Relaxed structures from a DFT study of interstitial Ag in Si3N4 (P63/m)

They can include metastable forms and reference structures, such as a clean host or a free molecule. Learned potentials proposed many of the starting structures, and made any amorphous part.

A periodic cell (AgN96Si72, charge +1), relaxed in HSE06:
169
Lattice="0 -13.1593 0 11.3963 -6.5797 0 -3.7988 6.5797 11.6104" pbc="T T T"
N 8.605 -15.323 0.726
Si 5.399 -14.667 0.726
Si 10.002 -14.309 0.726
N 5.22 -12.951 0.726
N 1.374 -11.181 0.725
N 8.967 -11.205 0.726
Si -0.222 -10.506 0.725
Si 7.39 -10.503 0.726
N -0.029 -8.788 0.725
N 7.624 -8.79 0.725
N 4.823 -8.737 0.726
Si 1.549 -8.152 0.726
Si 9.209 -8.099 0.725
Si 6.284 -7.742 0.726
Ag 3.798 -6.58 0.721
N 1.417 -6.389 0.726
N 8.995 -6.379 0.725
N 5.154 -4.614 0.726
Si 3.562 -3.846 0.726
N 1.026 -2.18 0.725
N 3.799 -2.161 0.726
Si 2.409 -1.135 0.725
N 10.378 -17.576 2.178
Si 7.81 -15.824 2.18
N 6.219 -15.137 2.177
N 2.382 -13.359 2.178
N 9.999 -13.364 2.177
Si 5.183 -12.012 2.18
Si 2.203 -11.64 2.179
Si 9.798 -11.643 2.18
N 3.8 -10.976 2.173
N 6.573 -10.978 2.177
Si 4.015 -9.277 2.193
N 2.424 -8.562 2.175
N 10.031 -8.543 2.178
N 6.202 -6.78 2.175
Si 1.354 -5.419 2.193
Si 8.978 -5.432 2.179
Si 6.026 -5.044 2.193
N -0.01 -4.383 2.173
N 2.77 -4.399 2.175
N 7.605 -4.38 2.173
Si 0.214 -2.668 2.179
N 8.616 -15.329 3.629
Si 5.389 -14.68 3.631
Si 10.018 -14.312 3.631
N 5.209 -12.957 3.628
N 1.374 -11.184 3.628
N 8.966 -11.193 3.628
Si -0.214 -10.49 3.629
Si 7.385 -10.487 3.631
N -0.001 -8.775 3.624
N 7.599 -8.773 3.624
N 4.816 -8.747 3.628
Si 1.587 -8.105 3.637
Si 9.19 -8.099 3.629
Si 6.225 -7.733 3.637
N 1.412 -6.378 3.628
N 8.998 -6.377 3.628
N 5.167 -4.615 3.628
Si 3.584 -3.902 3.637
N 1.023 -2.178 3.628
N 3.797 -2.192 3.624
Si 2.418 -1.15 3.63
Si 5.178 -12.007 5.081
Si 2.209 -11.638 5.079
N 3.8 -10.965 5.077
N 6.576 -10.984 5.079
Si 4.011 -9.252 5.086
N 2.427 -8.548 5.082
N -1.404 -6.784 5.079
N 6.189 -6.783 5.082
Si 1.378 -5.428 5.086
Si 8.973 -5.428 5.079
Si -1.592 -5.061 5.081
Si 6.006 -5.06 5.086
N 0 -4.389 5.077
N 2.779 -4.408 5.082
N 7.595 -4.386 5.077
Si 0.213 -2.674 5.079
Si 7.809 -2.672 5.081
N -1.371 -1.97 5.078
N 6.223 -1.972 5.079
N 2.391 -0.202 5.078
N -1.021 2.171 5.078
N 8.617 -15.333 6.53
N 5.204 -12.956 6.53
N 1.371 -11.189 6.529
N 8.97 -11.189 6.53
Si -0.214 -10.487 6.528
Si 7.385 -10.488 6.531
N -0.001 -8.774 6.531
N 4.818 -8.751 6.534
N 7.598 -8.773 6.531
Si 1.589 -8.101 6.534
Si 9.188 -8.101 6.528
Si -1.379 -7.732 6.531
Si 6.22 -7.732 6.534
N 1.408 -6.378 6.533
N 9.003 -6.377 6.529
N 5.169 -4.611 6.534
Si 3.585 -3.906 6.534
N 1.02 -2.173 6.529
N 3.798 -2.193 6.531
Si 5.389 -1.52 6.531
Si 2.421 -1.152 6.528
Si 5.176 -12.007 7.98
N 3.797 -10.966 7.985
N 6.577 -10.987 7.982
Si 4.011 -9.252 7.983
N 2.425 -8.553 7.984
N -1.407 -6.783 7.982
N 6.194 -6.783 7.984
Si 1.378 -5.428 7.983
Si -1.591 -5.059 7.98
Si 6.006 -5.06 7.983
N 0.001 -4.386 7.985
N 2.777 -4.404 7.984
N 7.597 -4.388 7.985
Si 0.213 -2.673 7.976
Si 7.81 -2.673 7.98
N -1.371 -1.968 7.98
N 6.226 -1.97 7.982
N 2.389 -0.203 7.98
Si -2.421 1.151 7.976
Si 2.207 1.52 7.976
N -1.019 2.17 7.98
Si 7.384 -10.49 9.43
N -0.002 -8.772 9.437
N 7.597 -8.775 9.438
N 4.817 -8.749 9.435
Si 1.59 -8.101 9.432
Si -1.381 -7.73 9.43
Si 6.22 -7.732 9.432
N 1.41 -6.378 9.435
N -2.425 -4.605 9.432
N 5.167 -4.613 9.435
Si 3.585 -3.907 9.432
N 1.017 -2.168 9.434
N 3.8 -2.193 9.438
Si -2.212 -1.525 9.425
Si 5.392 -1.519 9.43
Si 2.426 -1.153 9.425
N -2.387 0.202 9.434
N 5.199 0.203 9.432
N 1.368 1.965 9.434
Si -0.215 2.677 9.424
N -2.776 4.402 9.432
Si 5.18 -12.012 10.881
N 3.806 -10.96 10.889
N 6.579 -10.997 10.882
Si 4.012 -9.244 10.883
N 2.421 -8.558 10.886
N -1.417 -6.78 10.882
N 6.2 -6.784 10.886
Si 1.385 -5.433 10.883
Si -1.596 -5.06 10.881
Si 5.999 -5.063 10.883
N 0.001 -4.397 10.889
N 2.774 -4.398 10.886
N 7.587 -4.383 10.889
Si 0.216 -2.698 10.869
Si 7.812 -2.668 10.881
N -1.375 -1.982 10.887
N 6.232 -1.963 10.882
N 2.403 -0.2 10.887
Si -2.445 1.161 10.869
Si 2.228 1.536 10.869
N -1.029 2.181 10.887

A periodic cell (AgN96Si72, net moment 1 μB), relaxed in HSE06:
169
Lattice="0 -13.1593 0 11.3963 -6.5797 0 -3.7988 6.5797 11.6104" pbc="T T T"
N 8.616 -15.329 0.721
Si 5.392 -14.679 0.722
Si 10.015 -14.309 0.722
N 5.208 -12.958 0.72
N 1.367 -11.195 0.722
N 8.965 -11.192 0.72
Si -0.215 -10.488 0.724
Si 7.383 -10.491 0.722
N -0.006 -8.773 0.723
N 7.598 -8.777 0.723
N 4.819 -8.749 0.732
Si 1.586 -8.109 0.726
Si 9.188 -8.101 0.724
Si 6.228 -7.73 0.726
N 1.408 -6.38 0.732
N 9.01 -6.377 0.722
N 5.166 -4.611 0.732
Si 3.579 -3.9 0.726
N 1.016 -2.167 0.722
N 3.8 -2.19 0.723
Si 2.42 -1.151 0.724
N 10.381 -17.571 2.175
Si 7.815 -15.822 2.176
N 6.23 -15.122 2.172
N 2.384 -13.365 2.175
N 9.98 -13.361 2.172
Si 5.182 -12.018 2.176
Si 2.2 -11.645 2.175
Si 9.792 -11.639 2.176
N 3.796 -10.988 2.17
N 6.58 -10.995 2.172
Si 4.018 -9.285 2.172
N 2.405 -8.609 2.173
N 10.024 -8.542 2.175
N 6.252 -6.772 2.173
Si 1.345 -5.417 2.172
Si 8.983 -5.431 2.174
Si 6.031 -5.037 2.173
N -0.019 -4.374 2.17
N 2.737 -4.359 2.173
N 7.616 -4.377 2.17
Si 0.21 -2.664 2.174
N 8.616 -15.323 3.628
Si 5.393 -14.685 3.628
Si 10.019 -14.305 3.628
N 5.213 -12.961 3.628
N 1.369 -11.199 3.629
N 8.96 -11.195 3.628
Si -0.215 -10.496 3.629
Si 7.377 -10.489 3.628
N 4.886 -8.864 3.629
N -0.013 -8.783 3.629
N 7.611 -8.779 3.629
Si 1.575 -8.121 3.628
Si 9.196 -8.097 3.629
Si 6.244 -7.734 3.629
Ag 3.798 -6.58 3.624
N 1.275 -6.38 3.629
N 9.013 -6.374 3.629
N 5.233 -4.495 3.629
Si 3.575 -3.885 3.629
N 1.012 -2.166 3.629
N 3.795 -2.178 3.629
Si 2.413 -1.147 3.629
Si 5.182 -12.018 5.08
Si 2.2 -11.645 5.084
N 3.796 -10.988 5.087
N 6.58 -10.994 5.084
Si 4.018 -9.285 5.085
N 2.405 -8.608 5.084
N -1.416 -6.782 5.084
N 6.251 -6.772 5.084
Si 1.345 -5.417 5.085
Si 8.983 -5.431 5.084
Si -1.604 -5.059 5.081
Si 6.031 -5.037 5.085
N -0.019 -4.374 5.088
N 2.738 -4.36 5.084
N 7.617 -4.377 5.088
Si 0.21 -2.664 5.084
Si 7.815 -2.662 5.081
N -1.372 -1.962 5.083
N 6.23 -1.963 5.084
N 2.384 -0.206 5.083
N -1.015 2.168 5.083
N 8.616 -15.329 6.535
N 5.207 -12.958 6.535
N 1.367 -11.195 6.537
N 8.966 -11.191 6.535
Si -0.215 -10.488 6.534
Si 7.383 -10.491 6.534
N -0.005 -8.773 6.534
N 7.598 -8.777 6.534
N 4.819 -8.748 6.525
Si 1.586 -8.109 6.531
Si 9.188 -8.101 6.534
Si -1.382 -7.729 6.534
Si 6.228 -7.73 6.531
N 1.409 -6.38 6.525
N 9.01 -6.377 6.537
N 5.166 -4.611 6.525
Si 3.579 -3.9 6.531
N 1.016 -2.167 6.537
N 3.8 -2.19 6.534
Si 5.392 -1.52 6.534
Si 2.42 -1.151 6.534
Si 5.175 -12.007 7.984
N 3.798 -10.963 7.982
N 6.575 -10.986 7.985
Si 4.012 -9.249 7.981
N 2.427 -8.548 7.982
N -1.406 -6.782 7.985
N 6.188 -6.783 7.982
Si 1.379 -5.431 7.981
Si -1.591 -5.058 7.984
Si 6.002 -5.06 7.981
N 0.002 -4.388 7.982
N 2.779 -4.409 7.982
N 7.594 -4.388 7.982
Si 0.212 -2.673 7.985
Si 7.809 -2.674 7.984
N -1.374 -1.973 7.985
N 6.225 -1.972 7.985
N 2.394 -0.202 7.985
Si -2.422 1.152 7.985
Si 2.207 1.521 7.985
N -1.023 2.175 7.985
Si 7.383 -10.486 9.434
N 0 -8.774 9.434
N 4.818 -8.752 9.432
N 7.597 -8.772 9.434
Si 1.59 -8.101 9.433
Si -1.378 -7.732 9.434
Si 6.219 -7.731 9.433
N 1.407 -6.377 9.432
N -2.428 -4.609 9.434
N 5.169 -4.61 9.432
Si 3.585 -3.908 9.433
N 1.019 -2.171 9.436
N 3.797 -2.194 9.434
Si -2.209 -1.521 9.434
Si 5.388 -1.521 9.434
Si 2.42 -1.152 9.434
N -2.392 0.202 9.436
N 5.204 0.203 9.434
N 1.37 1.969 9.436
Si -0.214 2.672 9.434
N -2.779 4.406 9.434
Si 5.176 -12.008 10.884
N 3.795 -10.968 10.886
N 6.574 -10.984 10.883
Si 4.011 -9.253 10.883
N 2.426 -8.551 10.882
N -1.405 -6.782 10.883
N 6.191 -6.781 10.882
Si 1.376 -5.427 10.883
Si -1.592 -5.059 10.884
Si 6.007 -5.058 10.883
N -0.001 -4.383 10.886
N 2.776 -4.406 10.882
N 7.599 -4.388 10.886
Si 0.213 -2.669 10.887
Si 7.809 -2.672 10.884
N -1.372 -1.968 10.886
N 6.224 -1.973 10.883
N 2.389 -0.204 10.886
Si -2.42 1.149 10.887
Si 2.204 1.52 10.887
N -1.02 2.171 10.886

A periodic cell (AgN96Si72, charge -1), relaxed in HSE06:
169
Lattice="0 -13.1593 0 11.3963 -6.5797 0 -3.7988 6.5797 11.6104" pbc="T T T"
N 8.597 -15.321 0.724
Si 5.39 -14.654 0.727
Si 9.999 -14.304 0.719
N 5.193 -12.935 0.73
N 1.35 -11.215 0.708
N 8.975 -11.188 0.72
Si -0.223 -10.497 0.724
Si 7.383 -10.493 0.72
N 4.937 -8.881 0.674
N -0.047 -8.783 0.691
N 7.633 -8.787 0.709
Si 1.551 -8.138 0.735
Si 9.208 -8.098 0.726
Si 6.255 -7.753 0.721
N 1.294 -6.398 0.715
N 9.027 -6.375 0.719
N 5.194 -4.556 0.726
Si 3.583 -3.874 0.723
N 1.025 -2.16 0.724
N 3.798 -2.167 0.722
Si 2.419 -1.121 0.735
N 10.37 -17.57 2.178
Si 7.8 -15.821 2.177
N 6.222 -15.108 2.176
N 9.965 -13.364 2.176
N 2.4 -13.318 2.178
Si 5.149 -11.95 2.176
Si 2.23 -11.556 2.178
Si 9.801 -11.638 2.175
N 6.606 -11.009 2.175
N 3.808 -10.881 2.177
Si 3.991 -9.05 2.176
N 2.206 -8.842 2.178
N 10.044 -8.54 2.178
N 6.404 -6.789 2.178
Ag 3.773 -6.566 2.166
Si 1.357 -5.45 2.177
Si 8.969 -5.435 2.178
Si 6.026 -5.067 2.177
N -0.005 -4.383 2.176
N 7.605 -4.375 2.178
N 2.724 -4.317 2.177
Si 0.226 -2.674 2.177
N 8.597 -15.321 3.63
Si 5.39 -14.653 3.625
Si 9.998 -14.304 3.634
N 5.193 -12.935 3.621
N 1.35 -11.215 3.649
N 8.975 -11.189 3.63
Si -0.223 -10.498 3.633
Si 7.383 -10.494 3.63
N 7.633 -8.787 3.644
Si 1.55 -8.139 3.621
Si 9.208 -8.098 3.63
Si 6.256 -7.752 3.634
N 1.299 -6.399 3.638
N 9.027 -6.375 3.638
N 5.193 -4.558 3.628
Si 3.583 -3.874 3.632
N 1.025 -2.16 3.629
N 3.798 -2.167 3.632
Si 2.419 -1.121 3.62
N 4.932 -8.874 3.68
N -0.048 -8.783 3.664
Si 5.173 -12.007 5.08
Si 2.198 -11.644 5.088
N 3.788 -10.98 5.106
N 6.593 -11.015 5.088
Si 4.029 -9.273 5.075
N 2.433 -8.555 5.065
N -1.428 -6.777 5.088
N 6.2 -6.779 5.077
Si 1.363 -5.436 5.073
Si 8.977 -5.43 5.086
Si -1.592 -5.053 5.08
Si 6.011 -5.057 5.076
N 0 -4.378 5.083
N 2.777 -4.416 5.069
N 7.6 -4.385 5.083
Si 0.22 -2.666 5.08
Si 7.804 -2.669 5.079
N -1.361 -1.963 5.088
N 6.224 -1.956 5.079
N 2.389 -0.206 5.091
N -1.026 2.171 5.093
N 8.616 -15.335 6.531
N 5.199 -12.96 6.534
N 1.364 -11.194 6.543
N 8.975 -11.181 6.535
Si -0.216 -10.486 6.537
Si 7.385 -10.492 6.531
N 0.002 -8.771 6.536
N 4.815 -8.754 6.539
N 7.594 -8.776 6.531
Si 1.599 -8.104 6.519
Si 9.187 -8.104 6.535
Si -1.379 -7.731 6.53
Si 6.214 -7.734 6.527
N 1.408 -6.38 6.527
N 9.001 -6.381 6.537
N 5.17 -4.614 6.527
Si 3.583 -3.917 6.525
N 1.025 -2.176 6.534
N 3.798 -2.202 6.531
Si 5.387 -1.521 6.531
Si 2.423 -1.156 6.534
Si 5.173 -12.01 7.982
N 3.795 -10.968 7.991
N 6.574 -10.988 7.981
Si 4.01 -9.254 7.984
N 2.425 -8.552 7.98
N -1.407 -6.784 7.982
N 6.188 -6.784 7.98
Si 1.376 -5.433 7.978
Si -1.59 -5.059 7.982
Si 6.008 -5.061 7.978
N 0.001 -4.389 7.976
N 2.781 -4.416 7.977
N 7.598 -4.39 7.98
Si 0.213 -2.674 7.981
Si 7.81 -2.675 7.981
N -1.371 -1.97 7.986
N 6.225 -1.972 7.981
N 2.392 -0.207 7.985
Si -2.421 1.147 7.986
Si 2.206 1.517 7.987
N -1.023 2.171 7.989
Si 7.382 -10.485 9.431
N -0.001 -8.781 9.435
N 4.817 -8.755 9.434
N 7.6 -8.771 9.43
Si 1.587 -8.102 9.43
Si -1.376 -7.734 9.432
Si 6.218 -7.732 9.432
N 1.4 -6.381 9.427
N -2.433 -4.612 9.426
N 5.178 -4.601 9.425
Si 3.588 -3.914 9.429
N 1.018 -2.176 9.426
N 3.796 -2.197 9.431
Si -2.199 -1.525 9.446
Si 5.388 -1.524 9.433
Si 2.416 -1.154 9.438
N -2.39 0.201 9.437
N 5.203 0.199 9.43
N 1.369 1.964 9.439
Si -0.217 2.664 9.441
N -2.775 4.404 9.428
Si 5.178 -12.009 10.881
N 3.8 -10.965 10.884
N 6.572 -10.988 10.875
Si 4.005 -9.249 10.886
N 2.424 -8.536 10.883
N -1.411 -6.785 10.876
N 6.169 -6.777 10.874
Si 1.374 -5.428 10.881
Si -1.601 -5.064 10.88
Si 6.006 -5.054 10.881
N -0.01 -4.401 10.859
N 2.796 -4.437 10.871
N 7.597 -4.378 10.877
Si 0.231 -2.695 10.889
Si 7.818 -2.666 10.884
N -1.364 -1.975 10.9
N 6.237 -1.963 10.879
N 2.401 -0.2 10.888
Si -2.437 1.144 10.891
Si 2.211 1.523 10.889
N -1.023 2.164 10.897

A periodic cell (AgN96Si72, charge +1), relaxed in DD-r2SCAN (24.8% exact exchange):
169
Lattice="0 -13.1054 0 11.3496 -6.5527 0 -3.7832 6.5527 11.5686" pbc="T T T"
N 8.567 -15.261 0.724
Si 5.377 -14.604 0.724
Si 9.958 -14.252 0.724
N 5.198 -12.895 0.724
N 8.932 -11.16 0.724
N 1.37 -11.136 0.723
Si -0.22 -10.464 0.723
Si 7.362 -10.461 0.724
N -0.03 -8.753 0.723
N 7.594 -8.755 0.723
N 4.804 -8.707 0.724
Si 1.538 -8.115 0.723
Si 9.17 -8.063 0.723
Si 6.258 -7.716 0.723
Ag 3.782 -6.553 0.726
N 1.406 -6.36 0.724
N 8.958 -6.351 0.723
N 5.137 -4.591 0.724
Si 3.552 -3.828 0.723
N 1.019 -2.171 0.723
N 3.783 -2.151 0.723
Si 2.396 -1.132 0.723
N 10.337 -17.503 2.171
Si 7.776 -15.758 2.173
N 6.192 -15.073 2.17
N 2.372 -13.307 2.171
N 9.957 -13.311 2.17
Si 5.164 -11.961 2.173
Si 2.194 -11.595 2.172
Si 9.758 -11.598 2.173
N 3.784 -10.932 2.166
N 6.548 -10.932 2.17
Si 3.996 -9.24 2.184
N 2.413 -8.522 2.165
N 9.988 -8.506 2.171
N 6.173 -6.754 2.165
Si 1.348 -5.394 2.184
Si 8.943 -5.408 2.172
Si 6.003 -5.024 2.184
N -0.011 -4.364 2.166
N 2.762 -4.382 2.165
N 7.574 -4.362 2.166
Si 0.21 -2.656 2.172
N 8.579 -15.268 3.616
Si 5.365 -14.617 3.618
Si 9.975 -14.255 3.619
N 5.187 -12.902 3.616
N 1.37 -11.139 3.616
N 8.932 -11.147 3.616
Si -0.21 -10.447 3.617
Si 7.357 -10.444 3.618
N 0 -8.739 3.611
N 4.793 -8.713 3.614
N 7.567 -8.736 3.611
Si 1.58 -8.068 3.623
Si 9.151 -8.063 3.617
Si 6.196 -7.703 3.623
N 1.406 -6.348 3.614
N 8.961 -6.349 3.616
N 5.147 -4.597 3.614
Si 3.572 -3.888 3.623
N 1.016 -2.17 3.616
N 3.781 -2.184 3.611
Si 2.406 -1.148 3.617
Si 5.158 -11.956 5.063
Si 2.2 -11.593 5.062
N 3.784 -10.92 5.059
N 6.551 -10.937 5.061
Si 3.992 -9.213 5.068
N 2.415 -8.512 5.063
N -1.399 -6.758 5.062
N 6.163 -6.758 5.063
Si 1.374 -5.404 5.067
Si 8.938 -5.403 5.062
Si -1.585 -5.042 5.063
Si 5.982 -5.041 5.068
N 0 -4.37 5.059
N 2.77 -4.389 5.063
N 7.564 -4.368 5.059
Si 0.209 -2.663 5.062
Si 7.774 -2.66 5.063
N -1.368 -1.961 5.06
N 6.195 -1.963 5.061
N 2.381 -0.204 5.06
N -1.015 2.165 5.06
N 8.579 -15.272 6.507
N 5.183 -12.9 6.507
N 1.368 -11.144 6.506
N 8.935 -11.145 6.507
Si -0.21 -10.445 6.505
Si 7.357 -10.445 6.508
N -0.001 -8.738 6.508
N 4.796 -8.717 6.51
N 7.566 -8.737 6.508
Si 1.582 -8.065 6.511
Si 9.149 -8.065 6.505
Si -1.375 -7.702 6.508
Si 6.193 -7.703 6.511
N 1.401 -6.349 6.51
N 8.966 -6.349 6.506
N 5.15 -4.593 6.51
Si 3.573 -3.891 6.511
N 1.014 -2.166 6.506
N 3.782 -2.184 6.508
Si 5.366 -1.511 6.508
Si 2.409 -1.149 6.505
Si 0.209 -2.661 7.949
Si -2.41 1.149 7.949
Si 2.199 1.512 7.949
Si 5.156 -11.956 7.952
N 3.781 -10.921 7.957
N 6.552 -10.94 7.953
Si 3.991 -9.213 7.955
N 2.412 -8.516 7.956
N -1.402 -6.757 7.954
N 6.168 -6.758 7.956
Si 1.374 -5.403 7.954
Si -1.583 -5.041 7.952
Si 5.982 -5.042 7.955
N 0 -4.368 7.957
N 2.767 -4.385 7.955
N 7.566 -4.37 7.957
Si 7.775 -2.662 7.952
N -1.368 -1.959 7.953
N 6.197 -1.961 7.953
N 2.379 -0.205 7.953
N -1.013 2.163 7.953
Si 7.357 -10.447 9.397
N -0.002 -8.737 9.405
N 4.796 -8.715 9.401
N 7.566 -8.739 9.404
Si 1.582 -8.065 9.399
Si -1.377 -7.701 9.397
Si 6.193 -7.702 9.399
N 1.404 -6.35 9.401
N -2.413 -4.587 9.398
N 5.148 -4.594 9.401
Si 3.573 -3.891 9.399
N 1.01 -2.16 9.402
N 3.783 -2.183 9.405
Si -2.203 -1.515 9.392
Si 5.368 -1.51 9.397
Si 2.413 -1.15 9.392
N -2.377 0.204 9.402
N 5.178 0.204 9.398
N 1.365 1.956 9.402
Si -0.212 2.665 9.392
N -2.767 4.382 9.398
Si 5.16 -11.96 10.843
N 6.554 -10.95 10.843
N 3.791 -10.915 10.85
Si 3.992 -9.205 10.844
N 2.409 -8.521 10.847
N -1.412 -6.755 10.843
N 6.174 -6.758 10.847
Si 1.38 -5.408 10.844
Si -1.59 -5.042 10.843
Si 5.975 -5.045 10.844
N 0 -4.379 10.85
N 2.765 -4.379 10.847
N 7.556 -4.364 10.85
Si 0.213 -2.688 10.832
Si 7.777 -2.656 10.843
N 6.205 -1.954 10.843
Si -2.435 1.159 10.832
Si 2.22 1.529 10.832
N -1.37 -1.97 10.85
N 2.39 -0.201 10.85
N -1.022 2.171 10.85

A periodic cell (AgN96Si72, net moment 1 μB), relaxed in DD-r2SCAN (24.8% exact exchange):
169
Lattice="0 -13.1054 0 11.3496 -6.5527 0 -3.7832 6.5527 11.5686" pbc="T T T"
N 8.579 -15.267 0.718
Si 5.369 -14.617 0.72
Si 9.973 -14.252 0.72
N 5.186 -12.903 0.718
N 1.364 -11.15 0.72
N 8.931 -11.147 0.718
Si -0.21 -10.445 0.722
Si 7.355 -10.448 0.72
N -0.005 -8.737 0.721
N 4.797 -8.714 0.731
N 7.567 -8.741 0.721
Si 1.58 -8.073 0.724
Si 9.15 -8.065 0.722
Si 6.201 -7.7 0.725
N 1.403 -6.351 0.731
N 8.973 -6.349 0.719
N 5.147 -4.593 0.731
Si 3.567 -3.885 0.724
N 1.01 -2.159 0.72
N 3.785 -2.181 0.721
Si 2.408 -1.149 0.722
N 10.342 -17.498 2.167
Si 7.781 -15.756 2.168
N 6.203 -15.06 2.164
N 2.374 -13.314 2.168
N 9.939 -13.309 2.164
Si 5.163 -11.967 2.167
Si 2.192 -11.6 2.167
Si 9.753 -11.594 2.168
N 3.781 -10.944 2.162
N 6.555 -10.948 2.164
Si 3.998 -9.248 2.165
N 2.393 -8.572 2.167
N 9.981 -8.506 2.167
N 6.226 -6.747 2.167
Si 1.34 -5.392 2.165
Si 8.949 -5.407 2.167
Si 6.009 -5.018 2.165
N -0.02 -4.355 2.162
N 7.586 -4.359 2.162
N 2.729 -4.341 2.167
Si 0.207 -2.652 2.167
N 8.578 -15.261 3.615
Si 5.371 -14.621 3.615
Si 9.975 -14.248 3.615
N 5.193 -12.905 3.615
N 1.365 -11.155 3.616
N 8.926 -11.151 3.615
Si -0.211 -10.454 3.616
Si 7.35 -10.448 3.615
N 4.862 -8.827 3.616
N -0.014 -8.747 3.616
N 7.582 -8.744 3.616
Si 1.566 -8.085 3.615
Si 9.158 -8.061 3.616
Si 6.219 -7.707 3.616
Ag 3.783 -6.553 3.618
N 1.272 -6.351 3.615
N 8.976 -6.345 3.616
N 5.213 -4.48 3.616
Si 3.564 -3.867 3.616
N 1.006 -2.159 3.616
N 3.78 -2.167 3.616
Si 2.401 -1.144 3.616
Si 5.163 -11.967 5.062
Si 2.192 -11.6 5.066
N 3.781 -10.944 5.069
N 6.555 -10.948 5.066
Si 3.998 -9.248 5.066
N 2.393 -8.572 5.064
N -1.41 -6.756 5.066
N 6.226 -6.747 5.064
Si 1.34 -5.392 5.066
Si 8.949 -5.407 5.066
Si -1.596 -5.041 5.063
Si 6.009 -5.018 5.066
N -0.02 -4.355 5.069
N 7.587 -4.359 5.069
N 2.729 -4.34 5.064
Si 0.207 -2.652 5.066
Si 7.781 -2.651 5.062
N -1.368 -1.953 5.065
N 6.203 -1.954 5.066
N 2.374 -0.208 5.065
N -1.008 2.16 5.065
N 8.579 -15.267 6.512
N 5.186 -12.903 6.512
N 1.364 -11.15 6.513
N 8.931 -11.147 6.512
Si -0.211 -10.445 6.511
Si 7.355 -10.448 6.51
N -0.005 -8.737 6.51
N 4.797 -8.714 6.501
N 7.567 -8.741 6.51
Si 1.58 -8.073 6.507
Si 9.15 -8.065 6.511
Si -1.377 -7.7 6.51
Si 6.201 -7.7 6.507
N 1.403 -6.351 6.5
N 8.973 -6.349 6.513
N 5.147 -4.593 6.501
Si 3.567 -3.885 6.507
N 1.01 -2.159 6.513
N 3.785 -2.181 6.51
Si 5.369 -1.511 6.51
Si 2.408 -1.149 6.511
Si 5.155 -11.956 7.955
N 3.782 -10.918 7.953
N 6.55 -10.94 7.956
Si 3.993 -9.21 7.951
N 2.415 -8.512 7.953
N -1.4 -6.756 7.956
N 6.163 -6.758 7.953
Si 1.376 -5.406 7.951
Si -1.583 -5.04 7.955
Si 5.979 -5.042 7.951
N 0.002 -4.37 7.953
N 2.77 -4.389 7.952
N 7.563 -4.37 7.953
Si 0.208 -2.661 7.957
Si 7.775 -2.662 7.955
N -1.37 -1.964 7.957
N 6.198 -1.963 7.956
N 2.385 -0.204 7.957
Si -2.41 1.149 7.956
Si 2.199 1.512 7.957
N -1.017 2.167 7.957
Si 7.356 -10.444 9.4
N 0 -8.738 9.4
N 4.796 -8.717 9.398
N 7.566 -8.736 9.4
Si 1.583 -8.065 9.399
Si -1.374 -7.702 9.4
Si 6.192 -7.702 9.399
N 1.401 -6.349 9.397
N -2.415 -4.591 9.4
N 5.15 -4.593 9.398
Si 3.573 -3.892 9.399
N 1.013 -2.164 9.402
N 3.782 -2.185 9.4
Si -2.2 -1.512 9.401
Si 5.365 -1.512 9.4
Si 2.409 -1.149 9.401
N -2.382 0.204 9.402
N 5.183 0.204 9.4
N 1.367 1.96 9.402
Si -0.211 2.661 9.401
N -2.77 4.387 9.4
Si 5.157 -11.956 10.845
N 3.78 -10.923 10.847
N 6.55 -10.938 10.844
Si 3.992 -9.215 10.843
N 2.415 -8.515 10.843
N -1.399 -6.757 10.844
N 6.166 -6.756 10.843
Si 1.372 -5.403 10.843
Si -1.584 -5.041 10.845
Si 5.983 -5.04 10.843
N -0.001 -4.366 10.847
N 2.767 -4.387 10.842
N 7.568 -4.37 10.847
Si 0.21 -2.658 10.848
Si 7.775 -2.661 10.845
N -1.369 -1.959 10.847
N 6.196 -1.964 10.844
N 2.379 -0.205 10.847
Si -2.408 1.147 10.848
Si 2.196 1.511 10.848
N -1.013 2.164 10.847
